Relaxed structures from a DFT study of the etch step (*Ge)2GeF2 + HF(g) + NH3(g) → (*Ge)GeF3 + *GeH + NH3(g) (HF breaking the Ge-Ge back bond, with NH3 as the proton's relay; once the site has reacted with 1 HF) on Ge(111), with one H on each top Ge atom

They can include metastable forms, forms that only their symmetry keeps from distorting, and reference structures, such as a clean host or a free molecule. Many lattices were held, and may come from another functional. Learned potentials proposed many of the starting structures, and made any amorphous part.

A slab (2 F, 54 Ge and 18 H atoms), relaxed in r2SCAN+rVV10 with the first 27 atoms held:
74
Lattice="11.9997 0 0 -5.9999 10.3921 0 0 0 22.5" pbc="T T F"
H 0 0 6
H 4 0 6
H 8 0 6
H -2 3.464 6
H 2 3.464 6
H 6 3.464 6
H -4 6.928 6
H 0 6.928 6
H 4 6.928 6
Ge 0 0 7.541
Ge 4 0 7.541
Ge 8 0 7.541
Ge -2 3.464 7.541
Ge 2 3.464 7.541
Ge 6 3.464 7.541
Ge -4 6.928 7.541
Ge 0 6.928 7.541
Ge 4 6.928 7.541
Ge 0 2.309 8.358
Ge 4 2.309 8.358
Ge 8 2.309 8.358
Ge -2 5.773 8.358
Ge 2 5.773 8.358
Ge 6 5.773 8.358
Ge -4 9.237 8.358
Ge 0 9.237 8.358
Ge 4 9.237 8.358
Ge 3.997 2.242 10.753
Ge -0.006 2.316 10.801
Ge 8.002 2.317 10.801
Ge -2.005 5.782 10.802
Ge 2.001 5.767 10.801
Ge 5.992 5.771 10.802
Ge -4.022 9.223 10.815
Ge 0.014 9.221 10.814
Ge 3.997 9.251 10.818
Ge 3.999 4.538 11.498
Ge 6.007 1.15 11.605
Ge 1.99 1.15 11.612
Ge 9.999 1.168 11.646
Ge -0.004 4.628 11.622
Ge 7.997 4.628 11.627
Ge -2.003 8.089 11.631
Ge 2.025 8.07 11.673
Ge 5.97 8.074 11.679
Ge 4.004 4.508 13.895
Ge 2.018 1.229 14.046
Ge 5.982 1.228 14.038
H 4.009 6.048 14.018
Ge 9.997 1.181 14.096
Ge -0.008 4.656 14.066
Ge 8.006 4.66 14.072
Ge -1.999 8.128 14.076
Ge 1.928 8.172 14.139
Ge 6.072 8.179 14.145
Ge 4.003 0.058 14.842
Ge 2.009 3.53 14.835
Ge 5.996 3.524 14.837
Ge 0.051 0.108 14.888
Ge 7.947 0.101 14.879
Ge -2 3.496 14.864
Ge -0.029 6.95 14.893
Ge -3.969 6.956 14.898
Ge 3.999 7.602 15.316
H 0.11 0.149 16.429
H 4.009 0.062 16.391
H 7.888 0.143 16.419
H -1.994 3.507 16.412
H 2.088 3.535 16.377
H 5.916 3.523 16.379
F 4 6.238 16.428
H -3.941 6.936 16.445
H -0.049 6.929 16.44
F 3.996 8.835 16.595

A slab (2 F, 54 Ge and 18 H atoms), relaxed in r2SCAN+rVV10 with the first 27 atoms held:
74
Lattice="11.9997 0 0 -5.9999 10.3921 0 0 0 27.5" pbc="T T F"
H 0 0 6
H 4 0 6
H 8 0 6
H -2 3.464 6
H 2 3.464 6
H 6 3.464 6
H -4 6.928 6
H 0 6.928 6
H 4 6.928 6
Ge 0 0 7.541
Ge 4 0 7.541
Ge 8 0 7.541
Ge -2 3.464 7.541
Ge 2 3.464 7.541
Ge 6 3.464 7.541
Ge -4 6.928 7.541
Ge 0 6.928 7.541
Ge 4 6.928 7.541
Ge 0 2.309 8.358
Ge 4 2.309 8.358
Ge 8 2.309 8.358
Ge -2 5.773 8.358
Ge 2 5.773 8.358
Ge 6 5.773 8.358
Ge -4 9.237 8.358
Ge 0 9.237 8.358
Ge 4 9.237 8.358
Ge 4.001 2.242 10.75
Ge -0.003 2.316 10.796
Ge 8.01 2.315 10.795
Ge -1.998 5.783 10.795
Ge 2.007 5.772 10.797
Ge 5.994 5.766 10.797
Ge -4.018 9.222 10.811
Ge 0.026 9.224 10.81
Ge 4.004 9.246 10.815
Ge 4.001 4.536 11.496
Ge 1.994 1.151 11.601
Ge 6.014 1.153 11.597
Ge 10.005 1.164 11.643
Ge 0.003 4.629 11.613
Ge 8.004 4.628 11.612
Ge -1.995 8.094 11.618
Ge 2.033 8.072 11.675
Ge 5.975 8.067 11.677
Ge 4.007 4.522 13.897
Ge 2.022 1.246 14.034
Ge 5.992 1.243 14.029
H 4.007 6.071 14.004
Ge 10.006 1.192 14.091
Ge -0.005 4.672 14.056
Ge 8.014 4.672 14.055
Ge -1.995 8.15 14.06
Ge 1.933 8.183 14.14
Ge 6.079 8.185 14.143
Ge 4.008 0.078 14.831
Ge 2.008 3.545 14.833
Ge 6.006 3.54 14.83
Ge 0.059 0.117 14.876
Ge 7.955 0.114 14.873
Ge -1.994 3.509 14.851
Ge -3.956 6.967 14.884
Ge -0.031 6.968 14.884
Ge 4.006 7.614 15.317
H 4.014 0.073 16.38
H 0.12 0.158 16.416
H 7.894 0.157 16.413
H -1.992 3.522 16.4
H 2.083 3.543 16.375
H 5.935 3.534 16.373
F 4.007 6.244 16.422
H -3.924 6.938 16.43
H -0.056 6.942 16.43
F 4.006 8.844 16.599

A slab (3 F, 54 Ge, 22 H and 1 N atoms), relaxed in r2SCAN+rVV10 with the first 27 atoms held:
80
Lattice="11.9997 0 0 -5.9999 10.3921 0 0 0 27.5" pbc="T T F"
H 0 0 6
H 4 0 6
H 8 0 6
H -2 3.464 6
H 2 3.464 6
H 6 3.464 6
H -4 6.928 6
H 0 6.928 6
H 4 6.928 6
Ge 0 0 7.541
Ge 4 0 7.541
Ge 8 0 7.541
Ge -2 3.464 7.541
Ge 2 3.464 7.541
Ge 6 3.464 7.541
Ge -4 6.928 7.541
Ge 0 6.928 7.541
Ge 4 6.928 7.541
Ge 0 2.309 8.358
Ge 4 2.309 8.358
Ge 8 2.309 8.358
Ge -2 5.773 8.358
Ge 2 5.773 8.358
Ge 6 5.773 8.358
Ge -4 9.237 8.358
Ge 0 9.237 8.358
Ge 4 9.237 8.358
Ge 3.995 2.25 10.753
Ge -0.002 2.318 10.796
Ge 8.008 2.324 10.799
Ge -2.002 5.777 10.797
Ge 2.009 5.768 10.799
Ge 6.002 5.766 10.807
Ge -4.028 9.216 10.813
Ge 0.017 9.231 10.79
Ge 4.012 9.249 10.816
Ge 4.007 4.544 11.516
Ge 1.99 1.145 11.6
Ge 6.01 1.155 11.582
Ge 10.004 1.169 11.639
Ge 0.003 4.629 11.617
Ge -1.993 8.092 11.587
Ge 2.025 8.083 11.633
Ge 8.005 4.629 11.653
Ge 5.973 8.06 11.709
Ge 4.014 4.479 13.923
Ge 2.011 1.212 14.035
Ge 5.977 1.248 14.003
Ge -1.995 8.134 14.011
Ge 10.004 1.197 14.087
Ge 0.009 4.674 14.062
Ge 8.013 4.67 14.113
H 4.026 6.031 14.071
Ge 1.917 8.218 14.075
Ge 6.067 8.137 14.198
Ge 4.015 0.051 14.803
Ge 7.94 0.128 14.838
Ge 2.001 3.511 14.839
Ge 0.038 0.088 14.877
Ge -1.979 3.509 14.866
Ge 6.011 3.513 14.871
Ge -3.924 6.972 14.918
Ge -0.02 6.985 14.853
Ge 3.919 7.557 15.283
H 4.033 0.041 16.354
H 7.879 0.132 16.382
H 0.098 0.169 16.419
H 5.913 3.378 16.4
H -1.955 3.5 16.416
H 2.07 3.499 16.382
F 3.417 6.273 16.4
H -3.706 7.048 16.438
H -0.04 6.989 16.4
F 3.996 8.757 16.637
F 6.118 5.913 16.741
H 5.656 6.306 17.586
H 4.551 7.767 18.247
N 4.933 6.914 18.655
H 4.147 6.315 18.88
H 5.435 7.138 19.505

A slab (3 F, 54 Ge, 22 H and 1 N atoms), relaxed in r2SCAN+rVV10 with the first 27 atoms held:
80
Lattice="11.9997 0 0 -5.9999 10.3921 0 0 0 27.5" pbc="T T F"
H 0 0 6
H 4 0 6
H 8 0 6
H -2 3.464 6
H 2 3.464 6
H 6 3.464 6
H -4 6.928 6
H 0 6.928 6
H 4 6.928 6
Ge 0 0 7.541
Ge 4 0 7.541
Ge 8 0 7.541
Ge -2 3.464 7.541
Ge 2 3.464 7.541
Ge 6 3.464 7.541
Ge -4 6.928 7.541
Ge 0 6.928 7.541
Ge 4 6.928 7.541
Ge 0 2.309 8.358
Ge 4 2.309 8.358
Ge 8 2.309 8.358
Ge -2 5.773 8.358
Ge 2 5.773 8.358
Ge 6 5.773 8.358
Ge -4 9.237 8.358
Ge 0 9.237 8.358
Ge 4 9.237 8.358
Ge -0.004 2.321 10.796
Ge 4.001 2.262 10.76
Ge 8.006 2.316 10.796
Ge -1.996 5.777 10.796
Ge 2.005 5.782 10.801
Ge 5.999 5.776 10.802
Ge -4.026 9.219 10.807
Ge 0.021 9.226 10.799
Ge 3.999 9.247 10.806
Ge 4.003 4.562 11.528
Ge 1.993 1.148 11.589
Ge 6.01 1.149 11.595
Ge 10.004 1.165 11.635
Ge 0.008 4.63 11.626
Ge 8.003 4.626 11.622
Ge -1.996 8.091 11.591
Ge 2.028 8.084 11.669
Ge 5.965 8.074 11.682
Ge 4.016 4.42 13.94
Ge 2.012 1.204 14.021
Ge 6.009 1.189 14.03
Ge -1.977 8.112 14.02
Ge 9.995 1.199 14.083
Ge 0.012 4.682 14.072
Ge 8.013 4.664 14.068
Ge 2.024 8.136 14.127
H 4.066 5.959 14.2
Ge 5.973 8.121 14.155
Ge 4.005 0.032 14.8
Ge 0.033 0.069 14.826
Ge -1.982 3.513 14.849
Ge 6.038 3.473 14.847
Ge -3.973 6.984 14.823
Ge 7.979 0.058 14.851
Ge 1.988 3.487 14.855
Ge 0.013 6.991 14.861
Ge 3.967 7.33 15.485
H 4.003 0.022 16.355
H 0.104 0.148 16.382
H 7.932 0.122 16.396
H 2.062 3.449 16.397
H 5.969 3.448 16.391
H -1.987 3.509 16.401
F 2.852 6.288 16.425
H -3.841 6.961 16.378
H -0.075 6.973 16.406
F 5.318 6.347 16.503
F 3.997 8.661 16.757
H 5.912 7.186 17.517
H 5.359 8.685 17.84
H 7.031 8.453 17.861
N 6.133 8.058 18.127
H 6.103 7.858 19.121

A slab (3 F, 54 Ge, 22 H and 1 N atoms), relaxed in r2SCAN+rVV10 with the first 27 atoms held:
80
Lattice="11.9997 0 0 -5.9999 10.3921 0 0 0 27.5" pbc="T T F"
H 0 0 6
H 4 0 6
H 8 0 6
H -2 3.464 6
H 2 3.464 6
H 6 3.464 6
H -4 6.928 6
H 0 6.928 6
H 4 6.928 6
Ge 0 0 7.541
Ge 4 0 7.541
Ge 8 0 7.541
Ge -2 3.464 7.541
Ge 2 3.464 7.541
Ge 6 3.464 7.541
Ge -4 6.928 7.541
Ge 0 6.928 7.541
Ge 4 6.928 7.541
Ge 0 2.309 8.358
Ge 4 2.309 8.358
Ge 8 2.309 8.358
Ge -2 5.773 8.358
Ge 2 5.773 8.358
Ge 6 5.773 8.358
Ge -4 9.237 8.358
Ge 0 9.237 8.358
Ge 4 9.237 8.358
Ge -0.004 2.319 10.794
Ge 4 2.253 10.76
Ge 8.006 2.318 10.796
Ge -2.001 5.781 10.797
Ge 2.003 5.781 10.802
Ge 5.996 5.776 10.802
Ge -4.027 9.213 10.805
Ge 0.025 9.214 10.805
Ge 4.001 9.247 10.807
Ge 4 4.555 11.515
Ge 1.99 1.141 11.586
Ge 6.012 1.142 11.589
Ge 10.003 1.166 11.631
Ge 0.002 4.629 11.619
Ge 7.999 4.628 11.624
Ge -2 8.092 11.608
Ge 2.038 8.079 11.685
Ge 5.964 8.074 11.686
Ge 4.004 4.444 13.926
Ge 2.001 1.179 14.015
Ge 6.004 1.176 14.02
Ge -1.998 8.102 14.043
Ge 10.004 1.191 14.076
Ge -0.006 4.685 14.066
Ge 8.014 4.682 14.072
H 4.004 5.973 14.215
Ge 2.021 8.135 14.151
Ge 5.987 8.136 14.153
Ge 4.002 0.03 14.807
Ge -1.992 3.504 14.847
Ge 1.976 3.471 14.804
Ge 6.032 3.469 14.804
Ge 0.028 0.067 14.854
Ge 7.983 0.066 14.854
Ge -3.995 6.99 14.872
Ge 0.002 6.991 14.869
Ge 4.005 7.411 15.519
H 0.082 0.138 16.398
H 4.001 0.052 16.362
H 7.935 0.136 16.399
H 2.042 3.42 16.359
H 5.964 3.417 16.36
H -1.986 3.503 16.4
F 2.761 6.321 16.448
H -3.902 6.967 16.417
H -0.084 6.956 16.414
F 5.267 6.328 16.459
F 4.004 8.633 16.805
H 3.209 5.274 17.563
H 4.8 5.339 17.553
H 4.062 3.828 17.871
N 4.022 4.825 18.059
H 4.015 5.013 19.055

A slab (3 F, 54 Ge, 22 H and 1 N atoms), relaxed in r2SCAN+rVV10 with the first 27 atoms held:
80
Lattice="11.9997 0 0 -5.9999 10.3921 0 0 0 27.5" pbc="T T F"
H 0 0 6
H 4 0 6
H 8 0 6
H -2 3.464 6
H 2 3.464 6
H 6 3.464 6
H -4 6.928 6
H 0 6.928 6
H 4 6.928 6
Ge 0 0 7.541
Ge 4 0 7.541
Ge 8 0 7.541
Ge -2 3.464 7.541
Ge 2 3.464 7.541
Ge 6 3.464 7.541
Ge -4 6.928 7.541
Ge 0 6.928 7.541
Ge 4 6.928 7.541
Ge 0 2.309 8.358
Ge 4 2.309 8.358
Ge 8 2.309 8.358
Ge -2 5.773 8.358
Ge 2 5.773 8.358
Ge 6 5.773 8.358
Ge -4 9.237 8.358
Ge 0 9.237 8.358
Ge 4 9.237 8.358
Ge -0.008 2.312 10.789
Ge 3.995 2.281 10.771
Ge 7.994 2.319 10.796
Ge 2.013 5.74 10.811
Ge -2.014 5.769 10.795
Ge 5.997 5.771 10.803
Ge -3.983 9.247 10.772
Ge 0.048 9.208 10.821
Ge 4.039 9.241 10.811
Ge 5.998 1.143 11.581
Ge 1.989 1.156 11.599
Ge 9.992 1.162 11.614
Ge -0.012 4.618 11.612
Ge 4.011 4.569 11.601
Ge -1.99 8.087 11.577
Ge 6.045 8.089 11.614
Ge 7.988 4.622 11.652
Ge 2.083 8.038 11.688
Ge 1.941 1.181 14.033
Ge 5.904 1.247 13.996
Ge 3.926 4.535 14.029
Ge -2.102 8.125 13.992
Ge 6.051 8.178 14.046
Ge 9.954 1.184 14.053
Ge -0.043 4.639 14.052
Ge 7.952 4.655 14.11
Ge 1.786 8.218 14.176
H 3.849 6.025 14.389
H 4.758 7.465 14.433
Ge 3.949 0.032 14.804
Ge 7.882 0.168 14.847
Ge -0.182 6.944 14.843
Ge 11.96 0.055 14.856
Ge 1.932 3.457 14.855
Ge 5.943 3.507 14.877
Ge 9.961 3.489 14.851
Ge 7.964 6.969 14.879
Ge 2.918 7.576 16.266
H 3.977 0.008 16.353
H 0.018 0.091 16.398
H 7.895 0.212 16.391
H 5.921 3.274 16.401
H 1.943 3.409 16.398
H 9.995 3.467 16.401
H -0.227 6.916 16.387
H -3.84 7.092 16.403
F 3.045 5.928 16.839
F 4.404 8.291 16.847
N 5.975 5.803 17.155
H 5.081 5.393 17.408
H 5.918 6.778 17.433
F 1.833 8.194 17.481
H 6.682 5.366 17.737

A slab (3 F, 54 Ge, 22 H and 1 N atoms), relaxed in r2SCAN+rVV10 with the first 27 atoms held:
80
Lattice="11.9997 0 0 -5.9999 10.3921 0 0 0 27.5" pbc="T T F"
H 0 0 6
H 4 0 6
H 8 0 6
H -2 3.464 6
H 2 3.464 6
H 6 3.464 6
H -4 6.928 6
H 0 6.928 6
H 4 6.928 6
Ge 0 0 7.541
Ge 4 0 7.541
Ge 8 0 7.541
Ge -2 3.464 7.541
Ge 2 3.464 7.541
Ge 6 3.464 7.541
Ge -4 6.928 7.541
Ge 0 6.928 7.541
Ge 4 6.928 7.541
Ge 0 2.309 8.358
Ge 4 2.309 8.358
Ge 8 2.309 8.358
Ge -2 5.773 8.358
Ge 2 5.773 8.358
Ge 6 5.773 8.358
Ge -4 9.237 8.358
Ge 0 9.237 8.358
Ge 4 9.237 8.358
Ge 4.002 2.243 10.75
Ge -0.004 2.317 10.795
Ge 8.008 2.33 10.801
Ge -2.007 5.778 10.8
Ge 2.004 5.772 10.794
Ge 6.006 5.762 10.8
Ge -4.017 9.223 10.808
Ge 0.023 9.227 10.807
Ge 4.001 9.252 10.813
Ge 4.002 4.542 11.481
Ge 1.994 1.151 11.597
Ge 6.016 1.155 11.596
Ge 10.001 1.169 11.638
Ge 0 4.63 11.61
Ge -1.994 8.091 11.608
Ge 8.005 4.631 11.668
Ge 2.031 8.074 11.669
Ge 5.973 8.069 11.661
Ge 4.008 4.514 13.877
Ge 2.021 1.241 14.03
Ge 5.984 1.245 14.026
H 3.995 6.066 13.999
Ge -1.994 8.148 14.045
Ge 10.004 1.205 14.085
Ge -0.008 4.666 14.051
Ge 8.017 4.669 14.137
Ge 1.919 8.194 14.133
Ge 6.087 8.189 14.12
Ge 4.007 0.071 14.825
Ge 2.009 3.543 14.818
Ge 0.051 0.117 14.862
Ge 7.954 0.124 14.868
Ge -1.977 3.505 14.895
Ge 5.989 3.532 14.851
Ge -3.952 6.987 14.899
Ge -0.034 6.962 14.879
Ge 4.004 7.613 15.274
H 0.117 0.148 16.405
H 4.009 0.062 16.375
H 7.901 0.151 16.409
H -1.902 3.473 16.432
H 2.092 3.541 16.362
H 5.826 3.481 16.381
F 3.989 6.227 16.399
H -0.06 6.944 16.425
H -3.909 7.076 16.437
F 4.041 8.786 16.616
F 8.002 4.624 17.375
H 7.255 5.16 17.784
H 5.308 5.992 17.781
N 6.128 5.968 18.388
H 6.397 6.933 18.552
H 5.837 5.584 19.281

A slab (3 F, 54 Ge, 22 H and 1 N atoms), relaxed in r2SCAN+rVV10 with the first 27 atoms held:
80
Lattice="11.9997 0 0 -5.9999 10.3921 0 0 0 27.5" pbc="T T F"
H 0 0 6
H 4 0 6
H 8 0 6
H -2 3.464 6
H 2 3.464 6
H 6 3.464 6
H -4 6.928 6
H 0 6.928 6
H 4 6.928 6
Ge 0 0 7.541
Ge 4 0 7.541
Ge 8 0 7.541
Ge -2 3.464 7.541
Ge 2 3.464 7.541
Ge 6 3.464 7.541
Ge -4 6.928 7.541
Ge 0 6.928 7.541
Ge 4 6.928 7.541
Ge 0 2.309 8.358
Ge 4 2.309 8.358
Ge 8 2.309 8.358
Ge -2 5.773 8.358
Ge 2 5.773 8.358
Ge 6 5.773 8.358
Ge -4 9.237 8.358
Ge 0 9.237 8.358
Ge 4 9.237 8.358
Ge 4.001 2.239 10.75
Ge -0.003 2.318 10.796
Ge 8.007 2.327 10.801
Ge -2.008 5.778 10.799
Ge 2.005 5.768 10.797
Ge 6 5.762 10.799
Ge -4.019 9.222 10.808
Ge 0.026 9.225 10.805
Ge 4.001 9.251 10.814
Ge 4.001 4.536 11.487
Ge 1.992 1.149 11.599
Ge 6.015 1.151 11.596
Ge 10.002 1.17 11.64
Ge -0.002 4.631 11.616
Ge -1.993 8.093 11.601
Ge 8 4.63 11.656
Ge 2.032 8.07 11.67
Ge 5.972 8.068 11.665
Ge 4.006 4.505 13.885
Ge 2.021 1.238 14.033
Ge 5.984 1.249 14.026
H 3.992 6.061 13.983
Ge -1.995 8.148 14.035
Ge 10.002 1.204 14.089
Ge -0.013 4.67 14.06
Ge 8 4.677 14.116
Ge 1.923 8.192 14.135
Ge 6.084 8.182 14.125
Ge 4.01 0.068 14.823
Ge 2.003 3.54 14.825
Ge 0.05 0.112 14.864
Ge 7.952 0.122 14.866
Ge -1.998 3.513 14.881
Ge 5.988 3.533 14.864
Ge -3.948 6.988 14.897
Ge -0.036 6.968 14.878
Ge 4.004 7.573 15.267
H 0.115 0.146 16.407
H 4.012 0.055 16.372
H 7.907 0.144 16.409
H -1.966 3.503 16.427
H 2.086 3.537 16.368
H 5.859 3.48 16.393
F 3.967 6.198 16.386
H -0.067 6.954 16.425
H -3.879 7.063 16.433
F 4.075 8.728 16.642
F 7.292 5.089 17.635
H 6.707 5.81 18.005
H 5.205 7.367 17.961
N 5.81 6.892 18.627
H 6.33 7.603 19.13
H 5.197 6.437 19.294

A slab (3 F, 54 Ge, 22 H and 1 N atoms), relaxed in r2SCAN+rVV10 with the first 27 atoms held:
80
Lattice="11.9997 0 0 -5.9999 10.3921 0 0 0 27.5" pbc="T T F"
H 0 0 6
H 4 0 6
H 8 0 6
H -2 3.464 6
H 2 3.464 6
H 6 3.464 6
H -4 6.928 6
H 0 6.928 6
H 4 6.928 6
Ge 0 0 7.541
Ge 4 0 7.541
Ge 8 0 7.541
Ge -2 3.464 7.541
Ge 2 3.464 7.541
Ge 6 3.464 7.541
Ge -4 6.928 7.541
Ge 0 6.928 7.541
Ge 4 6.928 7.541
Ge 0 2.309 8.358
Ge 4 2.309 8.358
Ge 8 2.309 8.358
Ge -2 5.773 8.358
Ge 2 5.773 8.358
Ge 6 5.773 8.358
Ge -4 9.237 8.358
Ge 0 9.237 8.358
Ge 4 9.237 8.358
Ge 3.992 2.239 10.752
Ge 0.004 2.316 10.799
Ge 8.009 2.317 10.779
Ge -1.998 5.79 10.798
Ge 2.005 5.769 10.796
Ge 5.994 5.771 10.798
Ge -4.018 9.222 10.823
Ge 0.014 9.221 10.811
Ge 4.006 9.243 10.816
Ge 4.001 4.537 11.491
Ge 1.992 1.146 11.636
Ge 6.018 1.156 11.571
Ge 10.002 1.167 11.614
Ge 0 4.629 11.615
Ge 8.004 4.624 11.592
Ge -2.001 8.093 11.653
Ge 2.028 8.072 11.666
Ge 5.977 8.07 11.7
Ge 4.009 4.503 13.892
Ge 5.986 1.242 13.987
Ge 10.004 1.194 14.05
Ge 8.013 4.679 14.022
H 4.015 6.062 13.991
Ge 2.025 1.233 14.082
Ge -0.009 4.667 14.059
Ge -2.007 8.148 14.109
Ge 1.914 8.192 14.128
Ge 6.084 8.188 14.182
Ge 7.952 0.129 14.839
Ge -2.008 3.502 14.832
Ge 2.005 3.546 14.844
Ge 6.023 3.531 14.809
Ge 0.032 0.127 14.896
Ge 4.034 0.084 14.855
Ge -3.963 6.944 14.921
Ge -0.032 6.961 14.893
Ge 3.98 7.554 15.271
H -0.044 0.242 16.428
H 4.218 0.186 16.383
H 7.898 0.173 16.381
H -2.016 3.505 16.381
H 5.953 3.519 16.351
H 2.087 3.567 16.387
F 3.957 6.21 16.409
H 8.058 6.747 16.448
H -0.027 6.93 16.44
F 3.947 8.761 16.645
N -3.872 9.282 17.265
H -3.049 8.818 17.639
H -3.836 10.235 17.616
H -4.679 8.846 17.711
H 4.922 8.383 17.833
F 5.624 8.169 18.433

A slab (3 F, 54 Ge, 22 H and 1 N atoms), relaxed in r2SCAN+rVV10 with the first 27 atoms held:
80
Lattice="11.9997 0 0 -5.9999 10.3921 0 0 0 27.5" pbc="T T F"
H 0 0 6
H 4 0 6
H 8 0 6
H -2 3.464 6
H 2 3.464 6
H 6 3.464 6
H -4 6.928 6
H 0 6.928 6
H 4 6.928 6
Ge 0 0 7.541
Ge 4 0 7.541
Ge 8 0 7.541
Ge -2 3.464 7.541
Ge 2 3.464 7.541
Ge 6 3.464 7.541
Ge -4 6.928 7.541
Ge 0 6.928 7.541
Ge 4 6.928 7.541
Ge 0 2.309 8.358
Ge 4 2.309 8.358
Ge 8 2.309 8.358
Ge -2 5.773 8.358
Ge 2 5.773 8.358
Ge 6 5.773 8.358
Ge -4 9.237 8.358
Ge 0 9.237 8.358
Ge 4 9.237 8.358
Ge 4 2.244 10.748
Ge -0.004 2.319 10.795
Ge 8.008 2.328 10.801
Ge -2.008 5.777 10.8
Ge 2.004 5.772 10.793
Ge 6.007 5.76 10.8
Ge -4.018 9.224 10.808
Ge 0.02 9.228 10.805
Ge 4.002 9.25 10.811
Ge 4.001 4.542 11.479
Ge 1.992 1.152 11.598
Ge 6.014 1.156 11.594
Ge 10.002 1.168 11.635
Ge 0 4.632 11.611
Ge -1.995 8.091 11.607
Ge 8.005 4.629 11.671
Ge 2.03 8.076 11.662
Ge 5.973 8.066 11.66
Ge 4.004 4.513 13.874
Ge 2.02 1.242 14.031
Ge 5.984 1.248 14.024
H 3.995 6.067 13.991
Ge -1.994 8.151 14.044
Ge 10.004 1.208 14.08
Ge -0.009 4.67 14.052
Ge 8.014 4.672 14.139
Ge 1.915 8.201 14.124
Ge 6.083 8.188 14.119
Ge 4.008 0.073 14.824
Ge 2.007 3.544 14.82
Ge 5.985 3.535 14.849
Ge 0.049 0.117 14.861
Ge 7.955 0.129 14.865
Ge -1.978 3.507 14.89
Ge -3.953 6.992 14.896
Ge -0.034 6.966 14.877
Ge 3.994 7.618 15.268
H 0.113 0.15 16.403
H 4.012 0.065 16.374
H 7.901 0.152 16.407
H -1.898 3.469 16.427
H 2.096 3.545 16.364
H 5.82 3.479 16.38
F 3.953 6.228 16.389
H -0.056 6.95 16.424
H -3.911 7.08 16.435
F 4.028 8.788 16.611
F 8.018 4.62 17.373
H 5.301 5.988 17.715
H 7.255 5.142 17.767
N 6.097 5.935 18.351
H 6.358 6.891 18.572
H 5.767 5.51 19.211

A slab (3 F, 54 Ge and 19 H atoms), relaxed in r2SCAN+rVV10 with the first 27 atoms held:
76
Lattice="11.9997 0 0 -5.9999 10.3921 0 0 0 27.5" pbc="T T F"
H 0 0 6
H 4 0 6
H 8 0 6
H -2 3.464 6
H 2 3.464 6
H 6 3.464 6
H -4 6.928 6
H 0 6.928 6
H 4 6.928 6
Ge 0 0 7.541
Ge 4 0 7.541
Ge 8 0 7.541
Ge -2 3.464 7.541
Ge 2 3.464 7.541
Ge 6 3.464 7.541
Ge -4 6.928 7.541
Ge 0 6.928 7.541
Ge 4 6.928 7.541
Ge 0 2.309 8.358
Ge 4 2.309 8.358
Ge 8 2.309 8.358
Ge -2 5.773 8.358
Ge 2 5.773 8.358
Ge 6 5.773 8.358
Ge -4 9.237 8.358
Ge 0 9.237 8.358
Ge 4 9.237 8.358
Ge 0.009 2.315 10.794
Ge 4.004 2.288 10.775
Ge 8.012 2.314 10.793
Ge 6.002 5.747 10.813
Ge -1.991 5.771 10.797
Ge 2.008 5.779 10.792
Ge -4.042 9.21 10.835
Ge 3.979 9.243 10.805
Ge -0.036 9.255 10.76
Ge 1.949 8.11 11.544
Ge 2.007 1.148 11.6
Ge 6.015 1.156 11.594
Ge 10.014 1.161 11.618
Ge 0.017 4.623 11.619
Ge 4.002 4.583 11.595
Ge 8.018 4.618 11.637
Ge -2.003 8.082 11.608
Ge 5.928 8.038 11.711
Ge 1.981 8.17 13.95
Ge 2.096 1.21 14.029
Ge 6.073 1.154 14.026
Ge 4.091 4.497 14.023
Ge -1.884 8.099 14.042
Ge 10.055 1.183 14.058
Ge 0.062 4.637 14.064
Ge 8.05 4.629 14.084
H 3.321 7.486 14.198
Ge 6.184 8.195 14.21
H 4.151 5.98 14.438
Ge 4.074 0.017 14.828
Ge 8.06 0.019 14.832
Ge 0.105 6.943 14.845
Ge 0.106 0.143 14.875
Ge 6.084 3.419 14.868
Ge -1.937 3.488 14.857
Ge 2.062 3.492 14.86
Ge -3.83 6.936 14.883
Ge 4.969 7.351 16.202
H 4.064 0.019 16.376
H 0.114 0.22 16.415
H 6.062 3.314 16.403
H -1.938 3.47 16.405
H 2.065 3.455 16.405
H -3.792 6.931 16.428
H 0.104 6.979 16.389
H 2.029 10.367 16.376
F 3.283 7.266 16.636
F 5.533 5.789 16.735
F 5.558 8.357 17.494

A slab (3 F, 54 Ge and 19 H atoms), relaxed in r2SCAN+rVV10 with the first 27 atoms held:
76
Lattice="11.9997 0 0 -5.9999 10.3921 0 0 0 27.5" pbc="T T F"
H 0 0 6
H 4 0 6
H 8 0 6
H -2 3.464 6
H 2 3.464 6
H 6 3.464 6
H -4 6.928 6
H 0 6.928 6
H 4 6.928 6
Ge 0 0 7.541
Ge 4 0 7.541
Ge 8 0 7.541
Ge -2 3.464 7.541
Ge 2 3.464 7.541
Ge 6 3.464 7.541
Ge -4 6.928 7.541
Ge 0 6.928 7.541
Ge 4 6.928 7.541
Ge 0 2.309 8.358
Ge 4 2.309 8.358
Ge 8 2.309 8.358
Ge -2 5.773 8.358
Ge 2 5.773 8.358
Ge 6 5.773 8.358
Ge -4 9.237 8.358
Ge 0 9.237 8.358
Ge 4 9.237 8.358
Ge 0.008 2.315 10.796
Ge 4.005 2.263 10.765
Ge 8.018 2.314 10.799
Ge 6.004 5.746 10.808
Ge -1.986 5.774 10.795
Ge 2.01 5.776 10.792
Ge -4.044 9.207 10.832
Ge 3.989 9.245 10.811
Ge -0.023 9.256 10.768
Ge 4.005 4.557 11.546
Ge 2.003 1.143 11.601
Ge 6.021 1.161 11.612
Ge 10.019 1.16 11.637
Ge 0.018 4.624 11.622
Ge 8.024 4.621 11.631
Ge -2 8.086 11.598
Ge 1.966 8.106 11.562
Ge 5.933 8.034 11.723
Ge 2.076 1.214 14.031
Ge 4.082 4.502 13.957
Ge -1.905 8.114 14.027
Ge 1.935 8.21 13.974
Ge 6.054 1.19 14.052
Ge 10.055 1.18 14.085
Ge 0.062 4.649 14.067
Ge 8.063 4.643 14.076
H 4.181 6.008 14.245
Ge 6.157 8.161 14.23
H 3.282 7.561 14.301
Ge 4.058 0.029 14.827
Ge 0.101 0.116 14.898
Ge 8.035 0.059 14.861
Ge -1.933 3.493 14.861
Ge 2.068 3.509 14.852
Ge 6.074 3.474 14.856
Ge -3.835 6.942 14.891
Ge 0.071 6.955 14.852
Ge 4.725 7.343 16.113
H 4.041 0.014 16.375
H 7.995 0.007 16.402
H 0.152 0.202 16.437
H -1.94 3.491 16.409
H 2.099 3.48 16.395
H 6.012 3.466 16.397
F 3.258 6.45 16.44
H -3.729 6.936 16.429
H 0.061 6.994 16.395
F 5.796 6.4 17.117
F 4.361 8.757 17.067
